Relaxed structures: In0.125Ga0.875As/Al0.5625Ga0.4375As0.8125P0.1875 on GaAs(001)

Each layer is strained to the substrate's lattice, and an alloy is one quasirandom cell.

A superlattice of the two layers (Al15As43Ga29In4P5), relaxed in r2SCAN:
96
Lattice="7.9917 0 0 0 7.9917 0 0 0 34.0388" pbc="T T T"
Ga 3.972 0.026 0.705
Ga 0.008 4.012 0.718
Ga 3.988 3.974 0.692
In 0.028 7.974 0.735
As 5.988 4.079 2.09
As 2.006 3.988 2.164
As 5.893 7.903 2.17
As 2.1 0.01 2.268
Ga 2.016 2.02 3.648
In 5.984 2.016 3.638
Ga 2.025 5.972 3.627
Ga 5.966 5.973 3.624
As -0.001 5.99 5.031
As 0.091 1.998 5.135
As 3.996 5.974 5.076
As 3.91 2.006 5.159
Ga 0.016 4.015 6.503
Ga 3.984 4.008 6.514
Ga 0.016 7.969 6.502
Ga 3.981 7.971 6.513
As 2.01 4.01 7.921
As 5.984 3.997 7.899
As 1.996 7.977 7.941
As 5.996 7.989 7.919
Ga 2.012 2.011 9.332
Ga 5.98 2.012 9.332
Ga 2.012 5.981 9.333
Ga 5.978 5.979 9.332
As 0.003 2.087 10.71
As 0.011 5.91 10.689
As 3.994 1.996 10.79
As 3.98 5.994 10.768
Ga 0.027 4.013 12.197
Ga 3.978 4.01 12.203
In 0.021 7.981 12.215
Ga 3.98 7.974 12.208
As 6.001 4.085 13.567
As 2.002 3.997 13.674
As 5.899 7.897 13.671
As 2.095 0.002 13.752
Ga 2.024 2.01 15.136
In 5.982 2.026 15.121
Ga 2.014 5.983 15.135
Ga 5.98 5.961 15.117
As 7.984 5.996 16.546
As 0.094 1.99 16.618
As 4.004 5.977 16.566
As 3.915 2.006 16.656
Al 0.023 4.001 17.979
Ga 3.975 4.013 18.012
Al 4.024 7.97 18.007
Al 7.965 7.982 18.007
P 5.989 0.003 19.359
As 1.992 4.006 19.436
As 5.999 3.99 19.373
As 2.003 7.975 19.394
Al 5.992 6.036 20.728
Al 2.044 1.98 20.813
Ga 5.954 1.956 20.757
Al 1.999 6.007 20.82
P 4.015 1.977 22.157
As 7.977 1.975 22.156
As 4.022 6.011 22.175
As 7.964 6.014 22.174
Ga 4.008 3.945 23.512
Ga 7.978 3.988 23.544
Al 4.045 0.045 23.561
Al 7.941 0.006 23.599
As 2.004 0.007 24.928
P 5.986 0.01 24.939
As 2.004 3.991 24.941
As 5.986 3.988 24.946
Ga 5.995 1.951 26.308
Al 1.997 6.01 26.346
Ga 5.987 6.043 26.301
Ga 1.993 1.988 26.352
As 4.012 1.97 27.729
As 7.971 1.981 27.748
As 4.008 6.027 27.734
As 7.973 6.015 27.753
Ga 4.012 3.994 29.082
Al 7.972 3.987 29.134
Al 4.042 0.007 29.188
Al 7.94 0.014 29.199
As 2.024 3.977 30.494
As 5.962 3.993 30.535
As 2.004 0.022 30.552
P 5.981 0.018 30.576
Al 2.017 5.976 31.888
Al 5.965 6.027 31.905
Al 2.064 2.02 31.968
Ga 5.928 1.983 31.953
As 0.009 5.905 33.237
As 7.991 2.085 33.279
As 3.975 6.002 33.334
P 3.997 1.995 33.374
